Relaxed point defects in MoTe2As2 (P3)

Each is one defect in a periodic cell, named by the atoms that it adds and removes. Nearby atoms may have rearranged, and its site needn't be the most stable one. Unless it was free, the lattice is the bulk crystal's, which may come from another functional.

One interstitial Mo atom (As42Mo22Te42, charge +2), relaxed in r2SCAN+rVV10:
106
Lattice="9.3962 0 -12.4373 -4.6981 8.1373 -12.4373 4.6981 8.1373 12.4373" pbc="T T T"
As 4.692 8.14 -19.412
As 5.362 6.214 -18.021
As 2.708 8.521 -17.98
As 6.036 9.672 -18.006
Te 5.185 10.048 -14.372
Te 6.704 3.119 -14.236
Te 6.015 6.583 -14.24
Te 2.665 7.707 -14.227
Te -0.642 8.92 -14.242
Te 8.697 8.862 -14.235
Te 8.019 12.449 -14.233
Mo 6.951 10.369 -12.455
Mo 8.725 3.518 -12.434
Mo 5.34 4.662 -12.443
Mo 1.99 5.787 -12.435
Mo 8.022 6.906 -12.442
Mo -1.347 6.984 -12.439
Mo -4.676 8.145 -12.441
Mo 4.681 8.154 -12.441
Mo 1.358 9.3 -12.446
Mo 4.026 11.61 -12.439
Mo 6.662 14.006 -12.442
Te 6.7 3.124 -10.651
Te -0.636 8.917 -10.652
Te 8.72 8.86 -10.679
Te 1.989 11.261 -10.66
Te 8.01 12.432 -10.681
Te 10.056 1.958 -10.641
Te 3.337 4.237 -10.645
Te 0 5.434 -10.622
Te 9.399 5.426 -10.626
Te 6.006 6.583 -10.636
Te 2.669 7.726 -10.643
Te 4.69 13.561 -10.626
Te -3.308 6.743 -10.512
Te 5.211 10.038 -10.51
As 4.693 8.121 -6.979
As 3.378 1.173 -6.862
As 6.689 2.33 -6.86
As 0.685 3.489 -6.901
As 10.063 3.493 -6.907
As 4.028 4.617 -6.856
As -1.998 5.799 -6.925
As 7.383 5.792 -6.906
As 1.336 6.957 -6.903
As 10.726 6.96 -6.929
As -1.318 9.305 -6.896
As 8.065 9.299 -6.926
As 1.989 10.468 -6.906
As 11.402 10.463 -6.924
As 5.372 11.634 -6.935
As -0.672 12.754 -6.904
As 8.726 12.769 -6.925
As 2.701 13.943 -6.925
As 6.033 15.114 -6.906
As 2.701 8.534 -5.571
As 6.03 9.678 -5.588
As -1.345 3.87 -5.536
As 8.061 3.881 -5.504
As 2.004 5.044 -5.497
As 11.409 5.05 -5.53
As 5.362 6.228 -5.547
As -0.681 7.357 -5.525
As 8.72 7.368 -5.54
As 0 10.854 -5.483
As 9.395 10.851 -5.526
As 3.363 12.012 -5.542
As 6.715 13.177 -5.541
As 4.023 15.488 -5.512
As 4.697 2.712 -5.438
Te 2.796 7.597 -1.941
Te 1.412 14.899 -1.933
Te 0.647 1.971 -1.791
Te 6.688 3.117 -1.798
Te 3.35 4.23 -1.795
Te 0.005 5.421 -1.814
Te 9.383 5.425 -1.814
Te 6.086 6.589 -1.792
Te 12.087 7.77 -1.8
Te 8.744 8.912 -1.809
Te 5.38 10.055 -1.798
Te 2.071 11.246 -1.799
Te 8.041 12.381 -1.805
Te 4.703 13.573 -1.818
Mo 2.68 2.294 -0.008
Mo 5.357 4.666 -0.008
Mo 2.023 5.815 -0.001
Mo 8.084 6.969 0.002
Mo 4.689 8.106 -0.005
Mo 1.64 8.961 -0.019
Mo 10.754 9.314 -0.007
Mo 7.39 10.432 -0.007
Mo 0.006 10.845 -0.024
Mo 4.1 11.64 -0.005
Mo 0.816 13.202 -0.018
Te 3.345 4.227 1.777
Te 6.069 6.587 1.794
Te 12.089 7.778 1.799
Te 8.75 8.911 1.794
Te 5.386 10.049 1.796
Te 2.061 11.263 1.756
Te 2.793 7.627 1.932
As 4.708 8.136 5.454
As 5.361 6.214 6.852
As 2.699 8.523 6.851
As 6.022 9.669 6.892

One interstitial Mo atom (As42Mo22Te42, charge +4), loosely relaxed in r2SCAN+rVV10:
106
Lattice="9.3962 0 -12.4373 -4.6981 8.1373 -12.4373 4.6981 8.1373 12.4373" pbc="T T T"
As 4.657 8.2 -19.447
As 6.101 9.767 -18.216
As 5.356 6.327 -17.998
As 2.71 8.618 -17.952
Te 6.706 3.047 -14.224
Te 6.041 6.538 -14.201
Te 5.362 10.02 -14.206
Te 8.063 12.337 -14.215
Te 2.673 7.69 -14.094
Te -0.65 8.843 -14.078
Te 2.001 11.12 -14.083
Mo 8.717 3.446 -12.417
Mo 5.356 4.596 -12.416
Mo 8.078 6.912 -12.435
Mo 4.75 8.113 -12.376
Mo 7.388 10.392 -12.421
Mo 6.725 13.873 -12.402
Mo 1.993 5.73 -12.324
Mo -1.333 6.859 -12.319
Mo 4.067 11.521 -12.343
Mo 1.351 9.201 -12.237
Te 10.011 1.895 -10.595
Te 6.7 3.043 -10.636
Te 3.364 4.121 -10.619
Te 9.391 5.378 -10.619
Te 6.098 6.505 -10.618
Te -0.768 8.837 -10.572
Te 8.759 8.842 -10.643
Te 5.444 10.016 -10.564
Te 8.06 12.318 -10.62
Te 4.727 13.512 -10.59
Te 7.384 15.832 -10.617
Te -0.009 5.301 -10.543
Te 2.824 7.64 -10.545
Te 2.029 11.211 -10.547
Mo 1.283 9.116 -8.894
As 1.112 7.084 -7.29
As 4.826 8.2 -7.208
As 0.595 3.48 -7.146
As 4.157 4.697 -7.136
As 5.446 11.736 -7.056
As -2.093 5.878 -7.01
As -1.133 9.409 -6.987
As 2.675 14.137 -7.004
As 3.361 1.271 -6.943
As 6.704 2.399 -6.877
As 10.05 3.646 -6.936
As 7.424 5.897 -6.89
As 1.855 10.648 -6.917
As 6.045 15.215 -6.904
As 10.72 7.085 -6.803
As 8.092 9.385 -6.818
As 11.339 10.522 -6.832
As 8.718 12.831 -6.841
As -0.696 12.885 -6.832
As 2.017 5.143 -6.013
As 2.679 8.538 -6.009
As 3.415 12.163 -5.752
As 5.31 6.323 -5.667
As 4.654 2.856 -5.55
As -1.308 3.992 -5.621
As -0.685 7.395 -5.643
As 5.949 9.772 -5.644
As 8.045 3.949 -5.496
As 11.379 5.128 -5.454
As 6.668 13.267 -5.521
As 4.021 15.624 -5.537
As 8.69 7.437 -5.422
As -0.046 10.962 -5.4
As 9.374 10.952 -5.38
Te 3.358 4.192 -1.761
Te 0.012 5.36 -1.8
Te 6.043 6.476 -1.752
Te 2.688 7.673 -1.808
Te 12.102 7.666 -1.76
Te 8.727 8.821 -1.779
Te -0.666 8.856 -1.8
Te 5.358 10.008 -1.774
Te 2.039 11.187 -1.781
Te 0.683 1.883 -1.742
Te 9.399 5.322 -1.744
Te 8.021 12.346 -1.748
Te 4.709 13.506 -1.724
Te 1.384 14.666 -1.731
Mo 2.013 5.752 0.024
Mo 8.056 6.878 0.035
Mo 4.687 8.06 0.005
Mo 1.359 9.236 -0.01
Mo 10.745 9.234 0.007
Mo 7.376 10.361 0.015
Mo 0.675 12.714 0.025
Mo 0.019 16.212 0.044
Mo 2.675 2.314 0.088
Mo 5.321 4.571 0.095
Mo 4.041 11.555 0.051
Te 6.027 6.555 1.831
Te 2.682 7.705 1.811
Te 8.744 8.822 1.804
Te 5.376 9.968 1.818
Te 2.007 11.155 1.811
Te 3.301 4.25 1.876
Te 1.282 14.628 1.853
As 4.647 8.224 5.504
As 6.021 9.821 6.82
As 5.393 6.332 6.896
As 2.703 8.634 6.988

One interstitial Mo atom (As42Mo22Te42, charge -2), loosely relaxed in r2SCAN+rVV10:
106
Lattice="9.3962 0 -12.4373 -4.6981 8.1373 -12.4373 4.6981 8.1373 12.4373" pbc="T T T"
As 4.697 8.266 -19.351
As 2.575 8.631 -18.098
As 6.134 9.855 -17.994
As 5.387 6.388 -17.914
Te 6.655 2.987 -14.249
Te 5.986 6.473 -14.221
Te 2.629 7.629 -14.227
Te -0.723 8.791 -14.249
Te 8.653 8.805 -14.214
Te 5.299 9.966 -14.208
Te 1.966 11.106 -14.234
Te 7.992 12.275 -14.229
Mo 9.332 16.154 -12.456
Mo 8.672 3.375 -12.449
Mo 5.3 4.532 -12.447
Mo 1.955 5.691 -12.433
Mo -1.412 6.856 -12.449
Mo 7.992 6.851 -12.428
Mo 4.639 8.015 -12.429
Mo 1.284 9.181 -12.436
Mo 7.321 10.356 -12.415
Mo 3.954 11.511 -12.417
Mo 6.662 13.822 -12.425
Te 10.004 1.815 -10.654
Te 6.649 2.977 -10.678
Te -0.741 8.787 -10.66
Te 7.326 15.784 -10.652
Te 3.29 4.131 -10.645
Te -0.07 5.307 -10.647
Te 9.339 5.302 -10.637
Te 5.973 6.459 -10.631
Te 2.626 7.63 -10.639
Te 8.66 8.785 -10.634
Te 5.3 9.958 -10.63
Te 1.935 11.118 -10.626
Te 8.024 12.293 -10.623
Te 4.63 13.468 -10.649
As 5.773 11.88 -7.807
As 4.778 8.285 -7.241
As 6.421 14.911 -7.133
As 7.518 5.956 -6.971
As 1.389 7.242 -6.986
As 6.713 2.527 -6.919
As 0.765 3.739 -6.898
As 10.152 3.679 -6.875
As 4.13 4.814 -6.911
As 8.421 9.408 -6.902
As -1.956 5.983 -6.83
As 10.832 7.15 -6.782
As -1.162 9.529 -6.846
As 3.58 1.24 -6.745
As 11.434 10.697 -6.696
As 2.391 11.063 -6.619
As 8.556 12.829 -6.496
Mo 4.432 13.179 -6.286
As 6.113 10.089 -6.153
As 5.472 6.488 -5.693
As 2.9 8.802 -5.693
As 1.465 1.738 -5.575
As 2.128 5.34 -5.578
As 8.097 4.023 -5.543
As 11.515 5.182 -5.466
As 8.775 7.464 -5.483
As -0.569 7.563 -5.504
As 4.817 2.967 -5.412
As -1.197 4.103 -5.427
As 0.132 11.153 -5.436
As 3.615 15.522 -5.296
As 9.483 10.889 -5.217
As 6.701 13.649 -5.049
As 3.975 11.538 -4.647
Te 0.592 1.818 -1.815
Te 3.282 4.14 -1.815
Te -0.061 5.32 -1.805
Te 9.339 5.301 -1.79
Te 5.974 6.457 -1.804
Te 2.612 7.63 -1.805
Te 12.013 7.6 -1.805
Te 8.653 8.794 -1.816
Te 5.326 9.939 -1.794
Te 1.95 11.106 -1.79
Te 7.983 12.278 -1.804
Te 4.643 13.448 -1.787
Te 1.283 14.604 -1.819
Mo 2.612 2.193 -0.026
Mo 5.301 4.508 -0.019
Mo 1.948 5.696 -0.008
Mo 7.985 6.864 -0.013
Mo 4.626 8.009 -0.008
Mo 1.28 9.171 0.011
Mo 10.673 9.172 -0.03
Mo 7.333 10.332 0
Mo 3.973 11.496 -0.008
Mo 0.615 12.671 -0.011
Te 3.281 4.124 1.766
Te 5.96 6.452 1.771
Te 2.629 7.626 1.801
Te 8.675 8.785 1.791
Te 5.315 9.948 1.791
Te 1.958 11.123 1.788
Te 1.275 14.611 1.789
As 7.344 6.497 5.043
As 4.003 4.753 5.477
As 4.703 8.402 5.486
As 5.495 6.382 6.637
As 2.792 8.737 7.01

One interstitial Mo atom (As42Mo22Te42, charge -4), relaxed in r2SCAN+rVV10:
106
Lattice="9.3962 0 -12.4373 -4.6981 8.1373 -12.4373 4.6981 8.1373 12.4373" pbc="T T T"
As 4.779 8.122 -19.484
As 5.407 6.201 -18.11
As 6.131 9.631 -18.057
As 2.778 8.432 -17.994
As -0.142 7.962 -17.22
Te 2.644 7.774 -14.299
Te 8.668 8.923 -14.277
Te 7.989 12.425 -14.277
Te 6.672 3.124 -14.229
Te 3.339 4.298 -14.177
Te 6.007 6.603 -14.248
Te -0.741 8.969 -14.184
Te 5.307 10.105 -14.235
Mo 1.941 5.9 -12.475
Mo -1.396 6.936 -12.509
Mo 4.645 8.138 -12.462
Mo 1.352 9.335 -12.467
Mo 7.358 10.488 -12.468
Mo 9.369 0.027 -12.439
Mo 8.674 3.494 -12.42
Mo 5.365 4.687 -12.419
Mo 8.003 7.007 -12.45
Mo 3.956 11.67 -12.447
Mo 6.653 13.939 -12.441
Te 3.272 4.295 -10.703
Te -0.047 5.429 -10.7
Te 9.356 5.46 -10.654
Te 2.652 7.783 -10.655
Te -0.701 8.894 -10.712
Te 8.7 8.944 -10.674
Te 5.325 10.099 -10.676
Te 8.012 12.407 -10.651
Te 10.012 1.949 -10.611
Te 6.659 3.128 -10.624
Te 5.998 6.631 -10.629
Te 1.96 11.263 -10.634
Te 4.65 13.578 -10.624
As 0.749 3.405 -7.169
As 1.365 6.949 -7.228
As 4.152 4.608 -7.131
As -2.043 5.789 -7.143
As 4.783 8.138 -7.038
As -1.222 9.378 -6.968
As 6.778 2.247 -6.86
As 10.167 3.5 -6.886
As 7.463 5.758 -6.929
As 10.773 6.928 -6.906
As 8.08 9.278 -6.901
As 2.917 13.95 -6.925
As -0.53 12.791 -6.787
As 8.53 12.799 -6.83
As 2.204 10.648 -6.717
As 5.222 11.666 -6.668
As 5.763 15.191 -6.747
As 2.074 5.026 -5.864
As -1.253 3.868 -5.805
As -0.612 7.299 -5.775
As 5.365 6.17 -5.689
As 2.696 8.382 -5.724
As 4.74 2.752 -5.578
As 9.481 10.849 -5.609
As 8.128 3.837 -5.523
As 11.48 5.046 -5.488
As 8.756 7.344 -5.546
As 6.072 9.608 -5.485
As 0.934 14.364 -5.546
As 0.067 10.832 -5.433
As 6.883 12.645 -4.894
Mo 4.634 13.592 -4.912
As 3.559 11.345 -4.765
Te 4.643 13.586 -2.037
Te 5.358 10.072 -1.857
Te 1.286 14.766 -1.85
Te 0.61 1.97 -1.791
Te 6.662 3.128 -1.833
Te 3.303 4.281 -1.81
Te -0.047 5.434 -1.791
Te 9.35 5.448 -1.815
Te 6.021 6.598 -1.798
Te 2.637 7.754 -1.839
Te 12.029 7.765 -1.768
Te 8.701 8.928 -1.822
Te 1.946 11.271 -1.824
Mo 4.025 11.654 -0.101
Mo 2.602 2.377 0.02
Mo 5.32 4.65 -0.012
Mo 1.982 5.84 -0.011
Mo 8.043 7 -0.001
Mo 4.643 8.159 -0.043
Mo 1.294 9.307 -0.046
Mo 10.677 9.331 0.01
Mo 7.339 10.43 -0.021
Mo 0.591 12.835 -0.047
Te 5.308 10.089 1.747
Te 1.992 11.286 1.698
Te 3.308 4.297 1.801
Te 5.993 6.613 1.773
Te 2.646 7.791 1.773
Te 12.036 7.756 1.791
Te 8.679 8.933 1.82
Te 1.307 14.735 1.77
As 2.046 10.385 5.379
As 4.775 8.068 5.488
As 8.146 8.988 5.708
As 2.735 8.525 6.827
As 6.007 9.727 6.818

One interstitial Mo atom (As42Mo22Te42, charge +1, atomic moments summing to 0.9 μB), relaxed in r2SCAN+rVV10:
106
Lattice="9.3962 0 -12.4373 -4.6981 8.1373 -12.4373 4.6981 8.1373 12.4373" pbc="T T T"
As 4.693 8.139 -19.414
As 5.361 6.215 -18.017
As 2.708 8.521 -17.982
As 6.037 9.672 -18.007
Te 5.175 10.044 -14.37
Te 6.707 3.126 -14.233
Te 6.01 6.589 -14.235
Te 2.654 7.706 -14.229
Te -0.647 8.924 -14.244
Te 8.698 8.864 -14.228
Te 8.019 12.445 -14.226
Mo 6.946 10.367 -12.453
Mo 8.73 3.525 -12.435
Mo 5.336 4.662 -12.443
Mo 1.985 5.789 -12.436
Mo 8.023 6.907 -12.443
Mo -1.36 7.001 -12.441
Mo 4.66 8.16 -12.441
Mo 1.351 9.3 -12.447
Mo 4.01 11.59 -12.44
Mo 6.665 14.005 -12.442
Te 6.704 3.131 -10.654
Te -0.641 8.924 -10.655
Te 8.718 8.864 -10.686
Te 1.984 11.252 -10.657
Te 8.011 12.427 -10.687
Te 10.063 1.973 -10.64
Te 3.333 4.237 -10.649
Te -0.008 5.434 -10.63
Te 9.405 5.434 -10.629
Te 6.004 6.587 -10.641
Te 2.657 7.724 -10.644
Te 4.693 13.548 -10.631
Te -3.308 6.755 -10.514
Te 5.198 10.034 -10.513
As 4.694 8.121 -6.981
As 3.377 1.172 -6.868
As 6.689 2.329 -6.865
As 0.682 3.488 -6.902
As 10.064 3.493 -6.909
As 4.028 4.618 -6.86
As -1.998 5.797 -6.92
As 7.384 5.793 -6.906
As 1.335 6.957 -6.904
As 10.724 6.96 -6.925
As -1.317 9.303 -6.899
As 8.067 9.299 -6.918
As 1.99 10.467 -6.909
As 11.4 10.464 -6.918
As 5.374 11.635 -6.931
As -0.672 12.754 -6.907
As 8.726 12.766 -6.918
As 2.701 13.941 -6.928
As 6.034 15.112 -6.908
As 2.701 8.533 -5.572
As 6.028 9.677 -5.583
As -1.344 3.869 -5.529
As 8.06 3.879 -5.505
As 2.004 5.043 -5.498
As 11.41 5.048 -5.528
As 5.362 6.227 -5.547
As -0.68 7.358 -5.522
As 8.718 7.365 -5.532
As 0.001 10.852 -5.485
As 9.395 10.85 -5.514
As 3.362 12.012 -5.541
As 6.714 13.179 -5.534
As 4.023 15.489 -5.514
As 4.697 2.711 -5.443
Te 2.804 7.593 -1.938
Te 1.408 14.908 -1.933
Te 0.653 1.985 -1.793
Te 6.684 3.108 -1.804
Te 3.359 4.233 -1.801
Te 0.011 5.429 -1.812
Te 9.387 5.414 -1.81
Te 6.093 6.582 -1.792
Te 12.096 7.771 -1.793
Te 8.749 8.909 -1.804
Te 5.377 10.05 -1.796
Te 2.068 11.247 -1.79
Te 8.035 12.38 -1.802
Te 4.693 13.572 -1.813
Mo 0.043 0.028 -0.004
Mo 2.683 2.306 -0.01
Mo 5.364 4.656 -0.009
Mo 2.043 5.814 -0.002
Mo 8.088 6.962 0.002
Mo 4.692 8.086 -0.005
Mo 1.644 8.964 -0.018
Mo 10.76 9.319 -0.006
Mo 7.389 10.429 -0.007
Mo 0.003 10.847 -0.022
Mo 4.1 11.636 -0.005
Mo 0.815 13.208 -0.016
Te 3.353 4.229 1.779
Te 6.075 6.578 1.794
Te 12.1 7.779 1.793
Te 8.755 8.908 1.789
Te 5.383 10.044 1.794
Te 2.059 11.264 1.75
Te 2.8 7.622 1.927
As 4.708 8.136 5.451
As 5.361 6.214 6.851
As 2.701 8.522 6.855
As 6.022 9.668 6.89

One interstitial Mo atom (As42Mo22Te42, charge -1, atomic moments summing to 0.7 μB), loosely relaxed in r2SCAN+rVV10:
106
Lattice="9.3962 0 -12.4373 -4.6981 8.1373 -12.4373 4.6981 8.1373 12.4373" pbc="T T T"
As 4.769 8.342 -19.267
As 5.393 6.401 -17.893
As 2.768 8.795 -17.858
As 6.198 9.895 -17.924
Te 6.647 2.973 -14.233
Te 5.981 6.456 -14.21
Te 2.623 7.605 -14.215
Te -0.732 8.78 -14.241
Te 8.647 8.79 -14.22
Te 5.291 9.954 -14.205
Te 1.958 11.099 -14.237
Te 7.986 12.268 -14.218
Mo 8.664 3.364 -12.437
Mo 5.296 4.519 -12.431
Mo 1.946 5.674 -12.422
Mo -1.413 6.844 -12.436
Mo 7.99 6.838 -12.428
Mo 4.636 8.003 -12.424
Mo 1.279 9.17 -12.435
Mo 7.316 10.339 -12.417
Mo 3.95 11.502 -12.417
Mo 6.653 13.815 -12.415
Mo 9.329 16.143 -12.435
Te 6.646 2.972 -10.653
Te -0.74 8.779 -10.652
Te 10.003 1.81 -10.64
Te 3.284 4.12 -10.631
Te -0.077 5.294 -10.63
Te 9.34 5.295 -10.634
Te 5.974 6.452 -10.626
Te 2.622 7.621 -10.636
Te 8.656 8.769 -10.639
Te 5.296 9.95 -10.631
Te 1.929 11.112 -10.629
Te 8.016 12.275 -10.626
Te 4.618 13.455 -10.638
Te 7.325 15.766 -10.628
As 5.845 11.741 -7.745
As 2.655 14.475 -7.385
As 4.786 8.26 -7.265
As 1.379 7.206 -7.062
As 4.163 4.845 -6.956
As 7.536 5.978 -6.953
As 8.417 9.379 -6.995
As 3.47 1.472 -6.94
As 0.732 3.737 -6.936
As -1.989 6.024 -6.863
As -1.152 9.569 -6.857
As 6.792 2.533 -6.841
As 10.195 3.708 -6.811
As 10.863 7.151 -6.806
As 11.431 10.746 -6.784
As 6.181 15.279 -6.779
As 2.343 10.949 -6.727
As 8.504 12.942 -6.619
Mo 4.328 12.885 -6.298
As 6.156 9.961 -6.114
As 5.476 6.503 -5.683
As 2.882 8.734 -5.741
As 1.431 1.789 -5.598
As 2.127 5.326 -5.639
As -0.55 7.576 -5.55
As 4.004 15.604 -5.635
As 4.768 2.975 -5.476
As -1.232 4.143 -5.466
As 8.133 4.094 -5.483
As 8.82 7.498 -5.497
As 11.571 5.239 -5.422
As 9.406 10.991 -5.39
As 0.187 11.136 -5.425
As 6.585 13.546 -5.085
As 3.808 11.374 -4.615
Te 0.587 1.806 -1.797
Te 3.276 4.128 -1.812
Te -0.064 5.303 -1.799
Te 9.339 5.294 -1.785
Te 5.972 6.449 -1.805
Te 2.606 7.62 -1.812
Te 12.015 7.597 -1.788
Te 8.661 8.789 -1.8
Te 5.329 9.941 -1.793
Te 1.932 11.098 -1.767
Te 7.984 12.267 -1.791
Te 4.636 13.438 -1.787
Te 1.279 14.598 -1.8
Mo 2.61 2.187 -0.015
Mo 5.293 4.502 -0.018
Mo 1.949 5.685 -0.006
Mo 7.981 6.849 -0.01
Mo 4.621 8.006 -0.019
Mo 1.271 9.154 0.011
Mo 10.679 9.161 -0.006
Mo 7.33 10.324 0.011
Mo 3.968 11.492 -0.003
Mo 0.607 12.669 0.003
Te 3.28 4.119 1.778
Te 5.946 6.45 1.764
Te 2.629 7.617 1.799
Te 8.669 8.766 1.796
Te 5.306 9.937 1.793
Te 1.951 11.109 1.788
Te 1.273 14.602 1.806
As 4.699 8.431 5.46
As 4.109 4.819 5.556
As 5.541 6.474 6.696
As 2.77 8.792 6.967

One interstitial Mo atom (As42Mo22Te42, charge -3, atomic moments summing to 0.8 μB), loosely relaxed in r2SCAN+rVV10:
106
Lattice="9.3962 0 -12.4373 -4.6981 8.1373 -12.4373 4.6981 8.1373 12.4373" pbc="T T T"
As 4.786 8.113 -19.493
As 5.415 6.201 -18.104
As 6.133 9.623 -18.062
As 2.785 8.419 -18.007
As -0.137 7.988 -17.262
Te 2.642 7.783 -14.293
Te 8.667 8.925 -14.268
Te 7.99 12.429 -14.262
Te 6.673 3.128 -14.223
Te 3.357 4.282 -14.203
Te 6.009 6.607 -14.247
Te -0.754 8.977 -14.198
Te 5.308 10.113 -14.244
Mo 1.938 5.86 -12.508
Mo -1.397 6.955 -12.506
Mo 4.651 8.151 -12.467
Mo 1.323 9.335 -12.473
Mo 7.345 10.487 -12.464
Mo 9.357 0.034 -12.432
Mo 8.67 3.505 -12.412
Mo 5.355 4.69 -12.42
Mo 8.003 7.006 -12.445
Mo 3.958 11.663 -12.447
Mo 6.653 13.949 -12.436
Te 3.271 4.298 -10.699
Te -0.047 5.435 -10.71
Te 2.642 7.771 -10.683
Te -0.71 8.902 -10.703
Te 8.694 8.946 -10.67
Te 5.319 10.099 -10.669
Te 8.009 12.41 -10.653
Te 10.005 1.957 -10.605
Te 6.652 3.135 -10.62
Te 9.354 5.464 -10.643
Te 5.993 6.636 -10.633
Te 1.954 11.257 -10.641
Te 4.646 13.577 -10.627
As 1.368 6.935 -7.228
As 0.75 3.402 -7.15
As 4.158 4.619 -7.138
As -2.035 5.777 -7.136
As 4.795 8.134 -7.03
As -1.22 9.37 -6.975
As 2.926 13.94 -6.998
As 6.793 2.247 -6.865
As 10.178 3.495 -6.89
As 7.473 5.757 -6.932
As 10.786 6.919 -6.906
As 8.09 9.275 -6.892
As -0.514 12.786 -6.794
As 8.549 12.785 -6.81
As 5.737 15.208 -6.779
As 2.195 10.61 -6.733
As 5.208 11.656 -6.658
As 2.083 5.022 -5.856
As -1.25 3.866 -5.784
As -0.609 7.296 -5.778
As 5.375 6.166 -5.687
As 2.701 8.366 -5.723
As 4.754 2.774 -5.586
As 9.497 10.833 -5.591
As 0.972 14.351 -5.572
As 8.141 3.837 -5.527
As 11.494 5.039 -5.488
As 8.768 7.335 -5.543
As 6.088 9.589 -5.468
As 0.078 10.821 -5.444
Mo 4.615 13.601 -4.981
As 6.871 12.647 -4.919
As 3.56 11.323 -4.788
Te 4.646 13.589 -1.987
Te 0.6 1.98 -1.781
Te 6.657 3.133 -1.831
Te 3.296 4.287 -1.803
Te -0.048 5.439 -1.789
Te 9.348 5.451 -1.807
Te 6.013 6.599 -1.798
Te 2.634 7.757 -1.83
Te 12.023 7.769 -1.768
Te 8.695 8.927 -1.811
Te 5.351 10.072 -1.85
Te 1.937 11.269 -1.817
Te 1.271 14.776 -1.838
Mo 4.015 11.656 -0.093
Mo 2.598 2.376 0.022
Mo 5.316 4.655 -0.01
Mo 1.974 5.844 -0.004
Mo 8.029 6.997 0.004
Mo 4.644 8.157 -0.036
Mo 1.292 9.311 -0.039
Mo 10.679 9.334 0.014
Mo 7.336 10.45 -0.02
Mo 0.596 12.839 -0.037
Te 1.988 11.284 1.711
Te 3.304 4.298 1.802
Te 5.989 6.611 1.782
Te 2.645 7.792 1.781
Te 12.028 7.763 1.801
Te 8.67 8.937 1.812
Te 5.305 10.092 1.75
Te 1.304 14.745 1.772
As 2.058 10.38 5.397
As 4.791 8.066 5.497
As 8.13 9.04 5.706
As 2.746 8.51 6.836
As 6.005 9.729 6.843

One interstitial As atom (As43Mo21Te42, charge +1), relaxed in r2SCAN+rVV10:
106
Lattice="9.3962 0 -12.4373 -4.6981 8.1373 -12.4373 4.6981 8.1373 12.4373" pbc="T T T"
As 4.664 8.155 -19.498
As 5.333 6.213 -18.123
As 2.66 8.472 -18.079
As 6.011 9.608 -18.019
Te 6.724 3.077 -14.337
Te 6.058 6.576 -14.338
Te 2.696 7.716 -14.279
Te -0.638 8.879 -14.265
Te 5.395 10.07 -14.307
Te 8.114 12.398 -14.293
Mo 8.749 3.435 -12.572
Mo 8.08 7 -12.584
Mo 5.427 4.642 -12.51
Mo 2.043 5.807 -12.452
Mo -1.3 6.949 -12.451
Mo -4.635 8.138 -12.488
Mo 4.733 8.123 -12.528
Mo 1.386 9.285 -12.481
Mo 7.433 10.438 -12.536
Mo 4.054 11.622 -12.512
Mo 6.744 13.92 -12.502
As 9.431 5.4 -11.173
Te 6.78 3.101 -10.735
Te 3.417 4.264 -10.676
Te -3.332 6.586 -10.67
Te 6.116 6.576 -10.734
Te 2.75 7.755 -10.683
Te -0.633 8.917 -10.695
Te 8.745 8.866 -10.723
Te 5.412 10.054 -10.736
Te 2.056 11.236 -10.702
Te 8.074 12.363 -10.717
Te 4.745 13.533 -10.69
Te 7.431 15.876 -10.717
Te 0.043 5.424 -10.634
Te 8.613 5.57 -8.729
As 2.653 13.951 -7.056
As 6.001 15.119 -7.078
As 3.361 1.225 -6.982
As 0.644 3.506 -6.978
As -2.03 5.812 -7.039
As 1.333 6.982 -6.963
As 1.96 10.474 -6.988
As 5.362 11.58 -6.982
As 8.694 12.717 -6.973
As -1.358 9.335 -6.95
As 6.704 2.429 -6.762
As 4.047 4.677 -6.756
As 4.7 8.081 -6.763
As 11.341 10.463 -6.849
As -0.749 12.806 -6.848
As 9.986 3.604 -6.67
As 8.059 9.226 -6.665
As 10.645 6.964 -6.573
As 7.284 5.811 -6.144
As 3.999 15.502 -5.675
As -1.36 3.936 -5.591
As -0.717 7.362 -5.619
As 2.595 8.58 -5.554
As 3.328 12.041 -5.642
As 6.663 13.215 -5.648
As 1.927 5.057 -5.538
As -0.008 10.854 -5.535
As 4.628 2.677 -5.426
As 5.977 9.747 -5.442
As 9.376 10.921 -5.416
As 11.449 5.035 -5.297
As 8.067 3.714 -5.114
As 5.069 6.248 -5.138
As 8.758 7.469 -5.051
Te 0.722 1.899 -1.888
Te 3.409 4.235 -1.876
Te 0.059 5.411 -1.914
Te 9.421 5.428 -1.85
Te 2.747 7.754 -1.855
Te -0.615 8.926 -1.921
Te 6.719 3.083 -1.837
Te 6.09 6.603 -1.781
Te 12.137 7.728 -1.835
Te 8.734 8.932 -1.805
Te 5.388 10.082 -1.778
Te 2.069 11.231 -1.816
Te 8.063 12.388 -1.817
Te 4.73 13.54 -1.815
Te 1.41 14.712 -1.826
Mo 2.706 2.318 -0.061
Mo 2.099 5.808 -0.092
Mo 1.361 9.267 -0.06
Mo 10.784 9.295 -0.072
Mo 5.387 4.63 -0.044
Mo 8.112 6.968 -0.024
Mo 4.709 8.138 -0.007
Mo 7.408 10.457 0.002
Mo 4.068 11.622 0.01
Mo 0.707 12.786 -0.04
Te 0.689 1.972 1.74
Te 3.36 4.253 1.737
Te 6.07 6.574 1.758
Te 2.675 7.711 1.765
Te 8.796 8.904 1.758
Te 5.398 10.054 1.807
Te 2.023 11.211 1.751
As 4.638 8.151 5.486
As 5.391 6.232 6.84
As 6.028 9.707 6.823
As 2.736 8.614 7.005
